Relaxed structures from a DFT study of interstitial Li at the triple Shockley stacking fault (5,3) on (0001) in SiC (P63mc); 4H polytype

They can include metastable forms, forms that only their symmetry keeps from distorting, and reference structures, such as a clean host or a free molecule. Many lattices were held, and may come from another functional. Learned potentials proposed many of the starting structures, and made any amorphous part.

A periodic cell with the fault and a point defect at one site (144 C, 1 Li and 144 Si atoms, charge +1), relaxed in r2SCAN:
289
Lattice="9.2277 -5.3276 0 0 10.6552 0 -1.538 -0.8879 30.1988" pbc="T T T"
Si 4.616 -2.664 0.009
Si 7.692 -2.664 0.009
Si 0.002 0 0.009
Si 3.078 0 0.009
Si 6.154 0 0.009
Si 1.54 2.663 0.009
Si 4.616 2.663 0.009
Si 7.692 2.664 0.009
Si 0.002 5.327 0.009
Si 3.078 5.327 0.009
Si 6.154 5.327 0.009
Si 1.54 7.991 0.009
C 4.616 -2.664 1.903
C 7.692 -2.664 1.903
C 0.002 0 1.903
C 3.078 0 1.902
C 6.154 0 1.903
C 1.54 2.664 1.902
C 4.616 2.664 1.902
C 7.692 2.664 1.903
C 0.002 5.328 1.902
C 3.078 5.328 1.903
C 6.154 5.327 1.903
C 1.54 7.991 1.903
Si 6.154 -3.552 2.523
Si 1.54 -0.888 2.523
Si 4.616 -0.888 2.523
Si 7.692 -0.888 2.523
Si 0.002 1.776 2.523
Si 3.078 1.776 2.522
Si 6.154 1.776 2.523
Si 1.54 4.439 2.523
Si 4.616 4.439 2.522
Si 7.692 4.44 2.523
Si 0.002 7.103 2.523
Si 3.078 7.103 2.523
C 6.153 -3.552 4.412
C 1.539 -0.888 4.412
C 4.615 -0.888 4.412
C 7.691 -0.888 4.412
C 0.001 1.776 4.412
C 3.077 1.776 4.412
C 6.153 1.776 4.412
C 1.539 4.44 4.412
C 4.615 4.439 4.412
C 7.691 4.439 4.412
C 0.001 7.103 4.412
C 3.077 7.103 4.412
Si 7.691 -4.44 5.038
Si 3.077 -1.776 5.038
Si 6.153 -1.776 5.037
Si 1.539 0.888 5.037
Si 4.615 0.888 5.037
Si 7.691 0.888 5.037
Si 0.001 3.551 5.037
Si 3.077 3.551 5.037
Si 6.153 3.551 5.037
Si 1.539 6.215 5.037
Si 4.615 6.215 5.037
Si 0.001 8.879 5.038
C 7.69 -4.44 6.936
C 3.076 -1.777 6.935
C 6.152 -1.777 6.934
C 1.538 0.887 6.935
C 4.613 0.887 6.934
C 7.689 0.888 6.934
C 0 3.551 6.935
C 3.075 3.551 6.934
C 6.151 3.551 6.935
C 1.538 6.216 6.934
C 4.614 6.214 6.934
C 0 8.879 6.936
Si 6.151 -3.552 7.551
Si 1.538 -0.889 7.551
Si 4.615 -0.889 7.55
Si 7.689 -0.887 7.55
Si 0 1.776 7.551
Si 3.076 1.776 7.551
Si 6.15 1.774 7.55
Si 1.538 4.44 7.55
Si 4.612 4.438 7.55
Si 7.689 4.439 7.551
Si 0 7.102 7.551
Si 3.077 7.102 7.55
C 6.151 -3.553 9.445
C 1.538 -0.89 9.448
C 4.616 -0.891 9.443
C 7.689 -0.886 9.443
C -0.001 1.776 9.448
C 3.075 1.775 9.445
C 6.148 1.773 9.443
C 1.537 4.442 9.443
C 4.61 4.437 9.443
C 7.688 4.438 9.448
C -0.001 7.102 9.445
C 3.078 7.101 9.443
Si 4.613 -2.665 10.066
Si 7.687 -2.658 10.057
Si -0.001 -0.001 10.056
Si 3.082 -0.002 10.057
Si 6.151 -0.001 10.066
Si 1.539 2.669 10.057
Si 4.613 2.663 10.066
Si 7.684 2.658 10.057
Si -0.001 5.327 10.066
Si 3.075 5.327 10.066
Si 6.144 5.325 10.057
Si 1.542 7.985 10.057
C 4.612 -2.664 11.962
C 7.683 -2.648 11.953
C -0.001 -0.001 11.957
C 3.092 -0.004 11.953
C 6.151 -0.001 11.961
C 7.677 2.649 11.952
C 1.543 2.679 11.953
C 4.614 2.663 11.962
C -0.001 5.326 11.962
C 3.075 5.327 11.96
C 6.134 5.323 11.952
C 1.549 7.977 11.952
Si 7.629 -4.406 12.539
Si 1.596 0.921 12.539
Si -0.001 8.809 12.538
Si 3.079 -1.779 12.587
Si 6.144 -1.769 12.588
Si 4.623 0.89 12.588
Si 7.686 0.876 12.589
Si 6.147 3.549 12.587
Si -0.001 3.555 12.587
Si 3.083 3.559 12.588
Si 1.54 6.204 12.588
Si 4.602 6.217 12.588
Li -0.005 -0.004 13.848
C 7.684 -4.438 14.482
C 3.093 -1.787 14.479
C 6.156 -1.777 14.478
C 1.541 0.889 14.482
C 4.61 0.883 14.478
C 7.687 0.891 14.478
C 6.134 3.541 14.48
C 0 3.571 14.479
C 3.07 3.55 14.478
C 1.54 6.219 14.478
C 4.616 6.21 14.478
C -0.001 8.872 14.482
Si 6.143 -3.548 15.116
Si 4.624 -0.89 15.115
Si 7.685 -0.88 15.114
Si 3.083 1.779 15.116
Si 6.145 1.766 15.114
Si 1.542 4.448 15.114
Si 4.603 4.438 15.114
Si -0.001 7.093 15.116
Si 3.081 7.094 15.114
Si 1.597 -0.924 15.16
Si -0.001 1.844 15.16
Si 7.629 4.404 15.161
C 6.154 -3.553 16.996
C 1.544 -0.892 17.015
C 4.616 -0.889 16.997
C 7.69 -0.887 16.997
C 0 1.782 17.015
C 3.075 1.774 16.996
C 6.151 1.774 16.996
C 1.539 4.44 16.996
C 4.613 4.439 16.996
C 7.684 4.435 17.015
C 0 7.104 16.997
C 3.077 7.102 16.996
Si 4.614 -2.664 17.636
Si 7.683 -2.658 17.644
Si 0 -0.001 17.64
Si 3.085 0.002 17.644
Si 6.152 -0.001 17.637
Si 1.545 2.669 17.644
Si 4.614 2.663 17.636
Si 7.688 2.654 17.644
Si 0.001 5.327 17.636
Si 3.076 5.327 17.637
Si 6.143 5.33 17.644
Si 1.54 7.982 17.644
C 4.614 -2.665 19.522
C 7.689 -2.664 19.526
C 0.001 -0.001 19.522
C 3.078 0 19.526
C 6.153 -0.001 19.523
C 1.54 2.664 19.526
C 4.615 2.663 19.522
C 7.69 2.661 19.526
C 0.001 5.327 19.522
C 3.077 5.327 19.522
C 6.151 5.328 19.526
C 1.539 7.989 19.526
Si 6.151 -3.552 20.157
Si 1.54 -0.889 20.155
Si 4.616 -0.889 20.155
Si 7.69 -0.887 20.155
Si 0.001 1.776 20.155
Si 3.078 1.776 20.156
Si 6.151 1.774 20.155
Si 1.539 4.44 20.155
Si 4.613 4.438 20.155
Si 7.689 4.438 20.155
Si 0.001 7.101 20.157
Si 3.078 7.102 20.155
C 6.152 -3.552 22.036
C 1.539 -0.889 22.034
C 4.615 -0.889 22.035
C 7.69 -0.888 22.035
C 0.001 1.775 22.034
C 3.077 1.775 22.035
C 6.152 1.775 22.035
C 1.539 4.439 22.035
C 4.614 4.438 22.035
C 7.69 4.439 22.034
C 0.001 7.102 22.036
C 3.077 7.102 22.035
Si 7.69 -4.441 22.665
Si 3.077 -1.777 22.665
Si 6.153 -1.777 22.666
Si 1.539 0.887 22.665
Si 4.615 0.887 22.666
Si 7.69 0.887 22.666
Si 0.001 3.551 22.665
Si 3.077 3.551 22.666
Si 6.152 3.551 22.665
Si 1.539 6.215 22.666
Si 4.615 6.214 22.666
Si 0.001 8.878 22.665
C 7.691 -4.441 24.547
C 3.077 -1.777 24.547
C 6.153 -1.777 24.547
C 1.539 0.887 24.546
C 4.615 0.887 24.547
C 7.691 0.887 24.547
C 0.001 3.551 24.546
C 3.077 3.551 24.547
C 6.153 3.551 24.547
C 1.539 6.215 24.547
C 4.615 6.215 24.547
C 0.001 8.878 24.547
Si 4.615 -2.665 25.18
Si 7.691 -2.665 25.18
Si 0.001 -0.001 25.18
Si 3.077 -0.001 25.18
Si 6.153 -0.001 25.18
Si 1.539 2.663 25.18
Si 4.615 2.663 25.18
Si 7.691 2.663 25.18
Si 0.001 5.327 25.18
Si 3.077 5.327 25.18
Si 6.153 5.327 25.18
Si 1.539 7.991 25.18
C 4.616 -2.664 27.069
C 7.692 -2.664 27.069
C 0.002 -0.001 27.069
C 3.078 0 27.069
C 6.154 0 27.069
C 1.54 2.663 27.069
C 4.616 2.663 27.069
C 7.692 2.663 27.069
C 0.002 5.327 27.069
C 3.078 5.327 27.069
C 6.154 5.327 27.069
C 1.54 7.991 27.069
Si 7.692 -4.44 27.694
Si 3.078 -1.776 27.694
Si 6.154 -1.776 27.694
Si 1.54 0.887 27.694
Si 4.616 0.887 27.694
Si 7.692 0.887 27.694
Si 0.002 3.551 27.694
Si 3.078 3.551 27.694
Si 6.154 3.551 27.694
Si 1.54 6.215 27.694
Si 4.616 6.215 27.694
Si 0.002 8.879 27.694
C 7.692 -4.44 29.579
C 3.078 -1.776 29.579
C 6.154 -1.776 29.579
C 1.54 0.888 29.579
C 4.616 0.887 29.579
C 7.692 0.888 29.579
C 0.002 3.551 29.579
C 3.078 3.551 29.579
C 6.154 3.551 29.579
C 1.54 6.215 29.579
C 4.616 6.215 29.579
C 0.002 8.879 29.579

A periodic cell with the fault and a point defect at one site (144 C, 1 Li and 144 Si atoms, charge +1), relaxed in r2SCAN:
289
Lattice="9.2277 -5.3276 0 0 10.6552 0 -1.538 -0.8879 30.1988" pbc="T T T"
Si 4.615 -2.663 0.006
Si 7.691 -2.663 0.006
Si 0.001 0.001 0.006
Si 3.077 0.001 0.006
Si 6.153 0.001 0.006
Si 1.539 2.665 0.006
Si 4.615 2.665 0.006
Si 7.691 2.665 0.006
Si 0.001 5.329 0.006
Si 3.077 5.329 0.006
Si 6.153 5.329 0.006
Si 1.539 7.993 0.006
C 4.615 -2.662 1.901
C 7.691 -2.663 1.901
C 0.001 0.001 1.901
C 3.077 0.001 1.902
C 6.153 0.001 1.901
C 1.539 2.665 1.901
C 4.615 2.665 1.902
C 7.691 2.664 1.901
C 0.002 5.328 1.901
C 3.077 5.329 1.901
C 6.153 5.329 1.901
C 1.539 7.993 1.901
Si 6.153 -3.551 2.519
Si 1.539 -0.887 2.52
Si 4.615 -0.887 2.52
Si 7.691 -0.887 2.519
Si 0.001 1.776 2.519
Si 3.077 1.777 2.52
Si 6.153 1.776 2.52
Si 1.539 4.44 2.519
Si 4.615 4.441 2.519
Si 7.69 4.44 2.519
Si 0.001 7.104 2.519
Si 3.077 7.105 2.519
C 6.152 -3.551 4.41
C 1.538 -0.888 4.412
C 4.615 -0.888 4.412
C 7.691 -0.888 4.41
C 0 1.776 4.412
C 3.077 1.776 4.413
C 6.153 1.776 4.412
C 1.539 4.44 4.412
C 4.614 4.441 4.412
C 7.69 4.44 4.409
C 0.001 7.104 4.41
C 3.077 7.104 4.41
Si 7.689 -4.44 5.034
Si 3.076 -1.776 5.034
Si 6.154 -1.776 5.034
Si 1.538 0.888 5.035
Si 4.615 0.888 5.035
Si 7.692 0.887 5.034
Si 0 3.552 5.034
Si 3.076 3.553 5.035
Si 6.153 3.552 5.034
Si 1.539 6.217 5.034
Si 4.614 6.217 5.034
Si -0.001 8.879 5.034
C 7.687 -4.442 6.932
C 3.076 -1.777 6.934
C 6.154 -1.778 6.932
C 1.536 0.887 6.937
C 4.615 0.887 6.937
C 7.692 0.886 6.932
C -0.001 3.551 6.934
C 3.075 3.553 6.937
C 6.152 3.552 6.934
C 1.538 6.219 6.932
C 4.613 6.218 6.932
C -0.003 8.877 6.932
Si 1.533 -0.894 7.544
Si 4.618 -0.893 7.544
Si -0.007 1.774 7.543
Si 3.075 1.775 7.543
Si 6.158 1.774 7.544
Si 1.535 4.446 7.543
Si 4.616 4.445 7.544
Si 6.151 -3.552 7.552
Si 7.69 -0.889 7.553
Si 7.689 4.439 7.553
Si 0 7.103 7.552
Si 3.076 7.103 7.553
C 6.151 -3.553 9.446
C 1.526 -0.902 9.439
C 4.624 -0.902 9.439
C 7.688 -0.888 9.448
C -0.018 1.772 9.439
C 3.075 1.775 9.445
C 6.168 1.772 9.439
C 7.69 4.439 9.448
C 1.531 4.456 9.439
C 4.619 4.455 9.439
C -0.001 7.103 9.446
C 3.075 7.102 9.448
Si 3.075 -0.07 10.027
Si 1.477 2.698 10.026
Si 4.672 2.697 10.027
Si 4.616 -2.675 10.075
Si 7.678 -2.662 10.075
Si -0.004 -0.003 10.074
Si 6.155 -0.003 10.074
Si 7.699 2.666 10.075
Si -0.008 5.335 10.075
Si 3.075 5.331 10.074
Si 6.158 5.334 10.075
Si 1.534 7.98 10.075
Li 3.071 1.773 11.34
C 4.616 -2.66 11.965
C 7.692 -2.669 11.965
C -0.019 -0.011 11.966
C 3.075 -0.007 11.97
C 6.169 -0.011 11.966
C 1.533 2.666 11.97
C 4.617 2.665 11.969
C 7.686 2.659 11.964
C 0.005 5.327 11.965
C 3.075 5.348 11.966
C 6.146 5.327 11.965
C 1.535 7.996 11.965
Si 7.679 -4.441 12.601
Si 3.076 -1.786 12.603
Si 6.157 -1.785 12.601
Si 1.477 0.852 12.648
Si 4.673 0.852 12.647
Si 7.7 0.887 12.601
Si -0.009 3.556 12.602
Si 3.075 3.621 12.647
Si 6.159 3.556 12.602
Si 1.533 6.225 12.601
Si 4.618 6.225 12.601
Si -0.007 8.87 12.601
C 7.688 -4.44 14.484
C 3.075 -1.775 14.484
C 6.153 -1.777 14.484
C 1.532 0.884 14.503
C 4.62 0.884 14.503
C 7.691 0.887 14.484
C 0.001 3.551 14.484
C 3.076 3.559 14.503
C 6.15 3.551 14.484
C 1.537 6.217 14.484
C 4.614 6.217 14.484
C -0.001 8.878 14.484
Si 6.152 -3.552 15.12
Si 1.535 -0.897 15.127
Si 4.616 -0.897 15.126
Si 7.689 -0.888 15.118
Si -0.009 1.778 15.126
Si 3.076 1.776 15.123
Si 6.161 1.778 15.126
Si 1.531 4.446 15.126
Si 4.62 4.446 15.126
Si 7.69 4.44 15.118
Si 0 7.103 15.12
Si 3.076 7.103 15.118
C 6.152 -3.551 16.999
C 1.538 -0.889 17.002
C 4.614 -0.89 17.002
C 7.69 -0.888 16.998
C -0.002 1.777 17.002
C 3.076 1.776 16.999
C 6.154 1.777 17.002
C 1.536 4.441 17.002
C 4.615 4.441 17.002
C 7.69 4.44 16.998
C 0 7.104 16.999
C 3.076 7.104 16.998
Si 4.614 -2.665 17.638
Si 7.688 -2.663 17.638
Si -0.001 0 17.637
Si 3.076 -0.001 17.637
Si 6.153 0 17.637
Si 1.537 2.665 17.637
Si 4.615 2.665 17.637
Si 7.691 2.665 17.638
Si -0.002 5.329 17.637
Si 3.076 5.329 17.637
Si 6.153 5.329 17.637
Si 1.538 7.99 17.638
C 4.613 -2.664 19.523
C 7.689 -2.663 19.523
C 0 0 19.523
C 3.076 0 19.522
C 6.151 0 19.522
C 1.538 2.664 19.522
C 4.613 2.664 19.522
C 7.69 2.665 19.523
C -0.001 5.328 19.523
C 3.075 5.328 19.522
C 6.152 5.328 19.523
C 1.538 7.991 19.523
Si 6.151 -3.551 20.152
Si 1.538 -0.888 20.151
Si 4.613 -0.888 20.152
Si 7.689 -0.887 20.152
Si -0.001 1.776 20.151
Si 3.076 1.776 20.152
Si 6.152 1.777 20.151
Si 1.537 4.44 20.152
Si 4.614 4.44 20.151
Si 7.689 4.44 20.152
Si 0 7.104 20.152
Si 3.075 7.103 20.152
C 6.151 -3.551 22.034
C 1.537 -0.888 22.033
C 4.613 -0.888 22.033
C 7.689 -0.887 22.034
C -0.001 1.777 22.033
C 3.075 1.776 22.033
C 6.151 1.777 22.033
C 1.537 4.44 22.034
C 4.613 4.44 22.033
C 7.689 4.44 22.034
C -0.001 7.104 22.034
C 3.075 7.104 22.034
Si 7.689 -4.439 22.662
Si 3.075 -1.776 22.662
Si 6.151 -1.775 22.662
Si 1.537 0.888 22.662
Si 4.613 0.888 22.661
Si 7.689 0.889 22.662
Si -0.001 3.552 22.662
Si 3.075 3.552 22.661
Si 6.151 3.552 22.662
Si 1.537 6.216 22.662
Si 4.613 6.216 22.662
Si -0.001 8.88 22.662
C 7.689 -4.439 24.545
C 3.075 -1.776 24.545
C 6.151 -1.775 24.545
C 1.537 0.888 24.545
C 4.613 0.888 24.545
C 7.689 0.889 24.545
C -0.001 3.552 24.545
C 3.075 3.552 24.545
C 6.151 3.552 24.545
C 1.538 6.216 24.546
C 4.613 6.216 24.545
C 0 8.88 24.545
Si 4.614 -2.663 25.176
Si 7.689 -2.663 25.177
Si -0.001 0.001 25.176
Si 3.075 0.001 25.176
Si 6.151 0.001 25.176
Si 1.538 2.664 25.176
Si 4.613 2.664 25.176
Si 7.69 2.665 25.176
Si 0 5.328 25.176
Si 3.076 5.328 25.176
Si 6.152 5.328 25.176
Si 1.538 7.992 25.177
C 4.614 -2.663 27.068
C 7.69 -2.663 27.068
C 0.001 0.001 27.068
C 3.076 0.001 27.067
C 6.152 0.001 27.068
C 1.538 2.665 27.067
C 4.614 2.665 27.068
C 7.69 2.665 27.068
C 0 5.329 27.068
C 3.076 5.328 27.068
C 6.152 5.329 27.068
C 1.539 7.992 27.068
Si 7.69 -4.439 27.69
Si 3.077 -1.775 27.69
Si 6.152 -1.775 27.69
Si 1.539 0.889 27.69
Si 4.614 0.889 27.69
Si 7.69 0.889 27.69
Si 0.001 3.553 27.69
Si 3.076 3.553 27.69
Si 6.152 3.553 27.69
Si 1.539 6.216 27.69
Si 4.614 6.216 27.69
Si 0.001 8.88 27.69
C 7.691 -4.439 29.577
C 3.077 -1.775 29.577
C 6.153 -1.775 29.577
C 1.539 0.889 29.577
C 4.615 0.889 29.577
C 7.691 0.889 29.577
C 0.001 3.553 29.577
C 3.077 3.553 29.577
C 6.153 3.553 29.577
C 1.539 6.217 29.577
C 4.615 6.217 29.577
C 0.001 8.881 29.577
